Relaxed structures: ZrAu2Al

Films of ZrAu2Al with (110) faces were cut to different thicknesses. Each has the bulk's composition, and bare surfaces. The in-plane lattice was held at the bulk's, and all atoms relaxed.

ZrAu2Al (Fm-3m), relaxed in r2SCAN+SOC:
{"group": "Fm-3m", "cell": {"a": 6.6}, "sites": [["Al", "4b", 0, 0, 0.5], ["Au", "8c", 0.25, 0.25, 0.25], ["Zr", "4a", 0, 0, 0]]}

The (110) surface of ZrAu2Al (Fm-3m), 4.6 Å film, relaxed in r2SCAN:
8
Lattice="4.6744 0 0 0 6.6106 0 0 0 15.3225" pbc="T T F"
Au 0 1.774 6.301
Au 0 4.836 6.301
Al 2.337 0 6.487
Zr 2.337 3.305 6.941
Zr 0 0 8.381
Al 0 3.305 8.836
Au 2.337 1.531 9.022
Au 2.337 5.08 9.022

The (110) surface of ZrAu2Al (Fm-3m), 4.6 Å film, relaxed in PBEsol:
8
Lattice="4.6463 0 0 0 6.5709 0 0 0 15.3225" pbc="T T F"
Au 0 1.765 6.317
Au 0 4.806 6.317
Al 2.323 0 6.503
Zr 2.323 3.285 6.929
Zr 0 0 8.393
Al 0 3.285 8.82
Au 2.323 1.521 9.005
Au 2.323 5.05 9.005

The (110) surface of ZrAu2Al (Fm-3m), 4.6 Å film, relaxed in r2SCAN+SOC:
8
Lattice="4.6666 0 0 0 6.5996 0 0 0 15.3225" pbc="T T F"
Au 0 1.768 6.307
Au 0 4.832 6.307
Al 2.333 0 6.48
Zr 2.333 3.3 6.935
Zr 0 0 8.388
Al 0 3.3 8.843
Au 2.333 1.532 9.016
Au 2.333 5.067 9.016

The (110) surface of ZrAu2Al (Fm-3m), 7.0 Å film, relaxed in r2SCAN:
12
Lattice="4.6744 0 0 0 6.6106 0 0 0 17.6449" pbc="T T F"
Au 0 1.684 6.519
Zr 2.337 3.305 6.481
Au 0 4.926 6.519
Al 2.337 0 6.594
Zr 0 0 8.822
Au 2.337 1.736 8.822
Al 0 3.305 8.822
Au 2.337 4.875 8.822
Al 2.337 0 11.051
Au 0 1.684 11.125
Au 0 4.926 11.125
Zr 2.337 3.305 11.164

The (110) surface of ZrAu2Al (Fm-3m), 7.0 Å film, relaxed in PBEsol:
12
Lattice="4.6463 0 0 0 6.5709 0 0 0 17.6449" pbc="T T F"
Au 0 1.679 6.545
Zr 2.323 3.285 6.488
Au 0 4.892 6.545
Al 2.323 0 6.604
Zr 0 0 8.822
Au 2.323 1.728 8.822
Al 0 3.285 8.822
Au 2.323 4.842 8.822
Al 2.323 0 11.041
Au 0 1.679 11.1
Au 0 4.892 11.1
Zr 2.323 3.285 11.156

The (110) surface of ZrAu2Al (Fm-3m), 7.0 Å film, relaxed in r2SCAN+SOC:
12
Lattice="4.6666 0 0 0 6.5996 0 0 0 17.6449" pbc="T T F"
Au 0 1.685 6.537
Zr 2.333 3.3 6.475
Au 0 4.915 6.537
Al 2.333 0 6.601
Zr 0 0 8.822
Au 2.333 1.746 8.822
Al 0 3.3 8.822
Au 2.333 4.854 8.822
Al 2.333 0 11.044
Au 0 1.685 11.108
Au 0 4.915 11.108
Zr 2.333 3.3 11.17

The (110) surface of ZrAu2Al (Fm-3m), 9.3 Å film, relaxed in r2SCAN:
16
Lattice="4.6744 0 0 0 6.6106 0 0 0 19.9674" pbc="T T F"
Au 0 1.695 6.362
Au 0 4.915 6.362
Al 2.337 0 6.567
Zr 2.337 3.305 6.589
Zr 0 0 8.588
Al 0 3.305 8.796
Au 2.337 1.709 8.981
Au 2.337 4.902 8.981
Au 0 1.597 10.986
Au 0 5.014 10.986
Al 2.337 0 11.171
Zr 2.337 3.305 11.38
Zr 0 0 13.379
Al 0 3.305 13.4
Au 2.337 1.61 13.605
Au 2.337 5 13.605

The (110) surface of ZrAu2Al (Fm-3m), 9.3 Å film, relaxed in PBEsol:
16
Lattice="4.6463 0 0 0 6.5709 0 0 0 19.9674" pbc="T T F"
Au 0 1.688 6.406
Au 0 4.883 6.406
Al 2.323 0 6.587
Zr 2.323 3.285 6.609
Zr 0 0 8.613
Al 0 3.285 8.789
Au 2.323 1.692 8.982
Au 2.323 4.879 8.982
Au 0 1.593 10.985
Au 0 4.977 10.985
Al 2.323 0 11.178
Zr 2.323 3.285 11.354
Zr 0 0 13.359
Al 0 3.285 13.38
Au 2.323 1.597 13.561
Au 2.323 4.974 13.561

The (110) surface of ZrAu2Al (Fm-3m), 9.3 Å film, relaxed in r2SCAN+SOC:
16
Lattice="4.6666 0 0 0 6.5996 0 0 0 19.9674" pbc="T T F"
Au 0 1.695 6.372
Au 0 4.904 6.372
Al 2.333 0 6.562
Zr 2.333 3.3 6.598
Zr 0 0 8.581
Al 0 3.3 8.796
Au 2.333 1.71 8.993
Au 2.333 4.889 8.993
Au 0 1.589 10.974
Au 0 5.01 10.974
Al 2.333 0 11.171
Zr 2.333 3.3 11.387
Zr 0 0 13.37
Al 0 3.3 13.405
Au 2.333 1.604 13.596
Au 2.333 4.995 13.596
